Relaxed structures: Zr5Ge3O

In Zr5Ge3O, one Zr atom in 30 (8-fold site) was replaced by Hf or Pb. All runs used one cell of 54 atoms, in which the atoms and the lattice relaxed.

Zr5Ge3O (P-31m), relaxed in r2SCAN:
{"group": "P-31m", "cell": {"a": 8.003, "c": 5.618}, "sites": [["Ge", "6k", 0, 0.3998, 0.2501], ["O", "1a", 0, 0, 0], ["O", "1b", 0, 0, 0.5], ["Zr", "2c", "1/3", "2/3", 0], ["Zr", "2d", "1/3", "2/3", 0.5], ["Zr", "6k", 0, 0.2412, 0.7497]]}

Zr5Ge3O (P-31m), relaxed in PBEsol:
{"group": "P-31m", "cell": {"a": 7.937, "c": 5.565}, "sites": [["Ge", "6k", 0, 0.4012, 0.75], ["O", "1a", 0, 0, 0], ["O", "1b", 0, 0, 0.5], ["Zr", "2c", "1/3", "2/3", 0], ["Zr", "2d", "1/3", "2/3", 0.5], ["Zr", "6k", 0, 0.2394, 0.2501]]}

Zr5Ge3O (P-31m), relaxed in HSE06:
{"group": "P-31m", "cell": {"a": 7.978, "c": 5.597}, "sites": [["Ge", "6k", 0, 0.4004, 0.2501], ["O", "1a", 0, 0, 0], ["O", "1b", 0, 0, 0.5], ["Zr", "2c", "1/3", "2/3", 0], ["Zr", "2d", "1/3", "2/3", 0.5], ["Zr", "6k", 0, 0.241, 0.7496]]}

Hf substituting for Zr (8-fold site) in Zr5Ge3O (P-31m), 1 in 30, relaxed in r2SCAN:
{"group": "R32", "cell": {"a": 13.855, "c": 16.849}, "sites": [["Ge", "18f", 0.0665, 0.1995, 0.0828], ["Ge", "18f", 0.0668, 0.2, 0.4167], ["Ge", "18f", 0.0668, 0.2, 0.75], ["Hf", "3a", 0, 0, 0], ["O", "9d", 0, 0.6667, 0], ["O", "9e", 0, 0.6666, 0.5], ["Zr", "3b", 0, 0, 0.5], ["Zr", "6c", 0, 0, 0.1667], ["Zr", "6c", 0, 0, 0.3332], ["Zr", "9d", 0, 0.3334, 0], ["Zr", "9e", 0, 0.3335, 0.5], ["Zr", "18f", 0.0802, 0.5862, 0.25], ["Zr", "18f", 0.0804, 0.8276, 0.9167], ["Zr", "18f", 0.0804, 0.8275, 0.2497]]}

Hf substituting for Zr (8-fold site) in Zr5Ge3O (P-31m), 1 in 30, relaxed in PBEsol:
{"group": "R32", "cell": {"a": 13.742, "c": 16.691}, "sites": [["Ge", "18f", 0.0656, 0.1991, 0.0829], ["Ge", "18f", 0.0659, 0.1996, 0.4167], ["Ge", "18f", 0.0659, 0.1996, 0.7499], ["Hf", "3a", 0, 0, 0], ["O", "9d", 0, 0.6666, 0], ["O", "9e", 0, 0.6666, 0.5], ["Zr", "3b", 0, 0, 0.5], ["Zr", "6c", 0, 0, 0.1669], ["Zr", "6c", 0, 0, 0.3334], ["Zr", "9d", 0, 0.3333, 0], ["Zr", "9e", 0, 0.3335, 0.5], ["Zr", "18f", 0.0797, 0.5868, 0.25], ["Zr", "18f", 0.0798, 0.8264, 0.9167], ["Zr", "18f", 0.0798, 0.8264, 0.2498]]}

Hf substituting for Zr (8-fold site) in Zr5Ge3O (P-31m), 1 in 30, relaxed in HSE06:
{"group": "R32", "cell": {"a": 13.815, "c": 16.784}, "sites": [["Ge", "18f", 0.0663, 0.1995, 0.0831], ["Ge", "18f", 0.0664, 0.1999, 0.4167], ["Ge", "18f", 0.0665, 0.1999, 0.75], ["Hf", "3a", 0, 0, 0], ["O", "9d", 0, 0.6667, 0], ["O", "9e", 0, 0.6666, 0.5], ["Zr", "3b", 0, 0, 0.5], ["Zr", "6c", 0, 0, 0.167], ["Zr", "6c", 0, 0, 0.3333], ["Zr", "9d", 0, 0.3333, 0], ["Zr", "9e", 0, 0.3334, 0.5], ["Zr", "18f", 0.0802, 0.5863, 0.25], ["Zr", "18f", 0.0804, 0.8275, 0.9166], ["Zr", "18f", 0.0804, 0.8274, 0.2497]]}

Pb substituting for Zr (8-fold site) in Zr5Ge3O (P-31m), 1 in 30, relaxed in r2SCAN:
{"group": "R32", "cell": {"a": 13.909, "c": 16.888}, "sites": [["Ge", "18f", 0.0657, 0.1993, 0.9157], ["Ge", "18f", 0.067, 0.2, 0.2492], ["Ge", "18f", 0.0701, 0.2064, 0.5881], ["O", "9d", 0, 0.6668, 0], ["O", "9e", 0, 0.6625, 0.5], ["Pb", "3b", 0, 0, 0.5], ["Zr", "3a", 0, 0, 0], ["Zr", "6c", 0, 0, 0.1674], ["Zr", "6c", 0, 0, 0.3359], ["Zr", "9d", 0, 0.3321, 0], ["Zr", "9e", 0, 0.3313, 0.5], ["Zr", "18f", 0.0771, 0.5851, 0.082], ["Zr", "18f", 0.0783, 0.8262, 0.0835], ["Zr", "18f", 0.0803, 0.5851, 0.4167]]}

Pb substituting for Zr (8-fold site) in Zr5Ge3O (P-31m), 1 in 30, relaxed in PBEsol:
{"group": "R32", "cell": {"a": 13.794, "c": 16.728}, "sites": [["Ge", "18f", 0.0649, 0.1989, 0.4156], ["Ge", "18f", 0.066, 0.1995, 0.7494], ["Ge", "18f", 0.0692, 0.2058, 0.0882], ["O", "9d", 0, 0.6633, 0], ["O", "9e", 0, 0.6672, 0.5], ["Pb", "3a", 0, 0, 0], ["Zr", "3b", 0, 0, 0.5], ["Zr", "6c", 0, 0, 0.1647], ["Zr", "6c", 0, 0, 0.3328], ["Zr", "9d", 0, 0.3311, 0], ["Zr", "9e", 0, 0.332, 0.5], ["Zr", "18f", 0.0765, 0.5858, 0.5823], ["Zr", "18f", 0.0778, 0.8251, 0.5836], ["Zr", "18f", 0.0797, 0.5859, 0.9164]]}

Pb substituting for Zr (8-fold site) in Zr5Ge3O (P-31m), 1 in 30, relaxed in HSE06:
{"group": "R32", "cell": {"a": 13.866, "c": 16.817}, "sites": [["Ge", "18f", 0.0654, 0.199, 0.9156], ["Ge", "18f", 0.0667, 0.1999, 0.2492], ["Ge", "18f", 0.0695, 0.2061, 0.5881], ["O", "9d", 0, 0.6669, 0], ["O", "9e", 0, 0.662, 0.5], ["Pb", "3b", 0, 0, 0.5], ["Zr", "3a", 0, 0, 0], ["Zr", "6c", 0, 0, 0.1677], ["Zr", "6c", 0, 0, 0.3363], ["Zr", "9d", 0, 0.332, 0], ["Zr", "9e", 0, 0.3314, 0.5], ["Zr", "18f", 0.077, 0.5851, 0.0817], ["Zr", "18f", 0.0784, 0.8261, 0.0833], ["Zr", "18f", 0.0802, 0.585, 0.4168]]}
